Relaxed structures: P63/mmc Mg(0001) on P6/mmm LaGa2(10-11)

12 cells of Mg(0001) on 4 of LaGa2(10-11), with [11-20] along [2-1-1-3]; the film is strained by −0.8% and −2.3% in the plane and +0.9% along its normal. The learned potential PET-MAD placed the film on the substrate, for up to three pairs of terminations. DFT then relaxed up to 6 Å on each side of the interface, with the rest of the substrate held and the rest of the film rigid, and the same atoms of each slab alone.

The interface (Ga40La20Mg60), relaxed in r2SCAN+rVV10:
120
Lattice="2.1416 5.7984 0 -14.991 5.7984 0 0 0 38.4" pbc="T T F"
Ga -6.431 4.109 6.825
Ga -2.148 4.109 6.825
Ga -12.856 9.908 6.825
Ga -8.573 9.908 6.825
La -4.288 1.901 7.067
La -0.005 1.901 7.067
La -10.712 7.7 7.067
La -6.429 7.7 7.067
Ga -12.856 5.195 7.477
Ga -8.573 5.195 7.477
Ga -4.29 5.195 7.477
Ga -0.006 5.195 7.477
Ga -2.147 1.163 9.331
Ga -12.855 6.962 9.331
Ga -8.572 6.962 9.331
Ga -4.288 6.962 9.331
La -10.703 4.467 9.98
La -6.42 4.467 9.98
La -2.137 4.467 9.98
La -12.845 10.266 9.98
Ga -4.288 1.968 10.317
Ga -0.005 1.968 10.317
Ga -10.713 7.766 10.317
Ga -6.43 7.766 10.317
Ga -8.566 3.556 12.235
Ga -4.283 3.556 12.235
Ga 0 3.556 12.235
Ga -10.708 9.355 12.235
La -2.142 1.053 12.71
La -12.849 6.851 12.71
La -8.566 6.851 12.71
La -4.283 6.851 12.71
Ga -10.708 4.347 13.185
Ga -6.425 4.347 13.185
Ga -2.142 4.347 13.185
Ga -12.849 10.146 13.185
Ga -2.146 5.938 15.048
Ga 0.02 0.136 15.084
Ga -10.718 5.938 15.081
Ga -6.431 5.912 15.083
La -8.552 3.414 15.586
La -4.3 3.417 15.572
La 0.008 3.431 15.618
La -10.71 9.238 15.576
Ga -2.14 0.897 15.997
Ga -8.561 6.708 16.021
Ga -4.299 6.691 16.005
Ga -12.845 6.788 16.059
Ga -2.142 2.494 17.878
Ga -8.568 8.364 17.863
Ga -4.313 8.213 17.966
La -2.199 5.748 18.241
Ga -12.847 8.268 18.193
La -0.01 0.055 18.319
La -10.669 5.845 18.289
La -6.428 5.728 18.355
Ga -10.658 9.46 18.746
Ga -4.298 3.329 18.817
Ga -8.582 3.393 18.858
Ga -0.055 3.559 18.924
Mg -2.542 1.844 20.679
Mg -8.535 9.009 20.787
Mg -3.486 7.449 20.855
Mg -11.616 8.319 21.047
Mg -12.679 5.464 21.075
Mg 0.415 2.06 21.223
Mg -4.468 4.575 21.204
Mg -7.526 4.02 21.29
Mg -1.445 4.698 21.287
Mg -9.497 6.157 21.343
Mg 1.425 5.004 21.385
Mg -6.464 6.934 21.412
Mg -1.879 6.498 23.704
Mg -1.027 1.133 23.798
Mg -5.942 3.149 23.753
Mg -2.938 3.566 23.755
Mg -10.966 5.099 23.776
Mg -12.927 7.431 23.779
Mg -9.869 8.017 23.758
Mg -6.857 8.573 23.843
Mg -11.844 10.337 23.83
Mg 0.079 4.011 23.885
Mg -7.897 5.639 23.904
Mg -4.864 6.074 23.865
Mg -2.615 1.874 26.436
Mg 0.419 2.357 26.436
Mg -7.612 3.806 26.436
Mg -4.578 4.29 26.436
Mg -1.544 4.773 26.436
Mg 1.489 5.256 26.436
Mg -12.609 5.739 26.436
Mg -9.575 6.223 26.436
Mg -6.542 6.706 26.436
Mg -3.508 7.189 26.436
Mg -11.539 8.639 26.436
Mg -8.505 9.122 26.436
Mg -0.955 1.215 29.05
Mg -5.952 3.147 29.05
Mg -2.918 3.631 29.05
Mg 0.116 4.114 29.05
Mg -10.949 5.08 29.05
Mg -7.915 5.563 29.05
Mg -4.881 6.047 29.05
Mg -1.847 6.53 29.05
Mg -12.912 7.496 29.05
Mg -9.878 7.979 29.05
Mg -6.844 8.463 29.05
Mg -11.841 10.395 29.05
Mg -2.616 1.874 31.687
Mg 0.418 2.357 31.687
Mg -7.613 3.806 31.687
Mg -4.579 4.29 31.687
Mg -1.546 4.773 31.687
Mg 1.488 5.256 31.687
Mg -12.61 5.739 31.687
Mg -9.576 6.222 31.687
Mg -6.543 6.706 31.687
Mg -3.509 7.189 31.687
Mg -11.54 8.638 31.687
Mg -8.506 9.122 31.687

The strained slab of P63/mmc Mg(0001) alone (Mg60), relaxed in r2SCAN+rVV10:
60
Lattice="2.1416 5.7984 0 -14.991 5.7984 0 0 0 24" pbc="T T F"
Mg -2.603 1.914 6.755
Mg 0.43 2.4 6.758
Mg -7.602 3.85 6.753
Mg -4.569 4.332 6.755
Mg -1.533 4.816 6.756
Mg 1.5 5.298 6.757
Mg -12.598 5.783 6.762
Mg -9.563 6.267 6.757
Mg -6.529 6.749 6.759
Mg -3.497 7.231 6.755
Mg -11.527 8.681 6.753
Mg -8.492 9.166 6.754
Mg -0.945 1.25 9.391
Mg -5.942 3.181 9.394
Mg -2.909 3.663 9.388
Mg 0.125 4.149 9.394
Mg -10.938 5.117 9.392
Mg -7.904 5.597 9.395
Mg -4.871 6.08 9.39
Mg -1.838 6.564 9.393
Mg -12.901 7.532 9.393
Mg -9.868 8.015 9.392
Mg -6.835 8.498 9.388
Mg -11.83 10.431 9.39
Mg -2.601 1.916 11.997
Mg 0.433 2.4 11.997
Mg -7.598 3.849 11.997
Mg -4.564 4.332 11.997
Mg -1.53 4.816 11.997
Mg 1.504 5.299 11.997
Mg -12.595 5.782 11.997
Mg -9.561 6.265 11.997
Mg -6.527 6.748 11.997
Mg -3.493 7.232 11.997
Mg -11.524 8.681 11.997
Mg -8.49 9.164 11.997
Mg -0.941 1.257 14.611
Mg -5.938 3.19 14.611
Mg -2.904 3.673 14.611
Mg 0.13 4.157 14.611
Mg -10.935 5.123 14.611
Mg -7.901 5.606 14.611
Mg -4.867 6.089 14.611
Mg -1.833 6.573 14.611
Mg -12.898 7.539 14.611
Mg -9.864 8.022 14.611
Mg -6.83 8.505 14.611
Mg -11.827 10.438 14.611
Mg -2.602 1.916 17.247
Mg 0.432 2.4 17.247
Mg -7.599 3.849 17.247
Mg -4.565 4.332 17.247
Mg -1.531 4.816 17.247
Mg 1.503 5.299 17.247
Mg -12.596 5.782 17.247
Mg -9.562 6.265 17.247
Mg -6.528 6.748 17.247
Mg -3.494 7.231 17.247
Mg -11.525 8.681 17.247
Mg -8.491 9.164 17.247
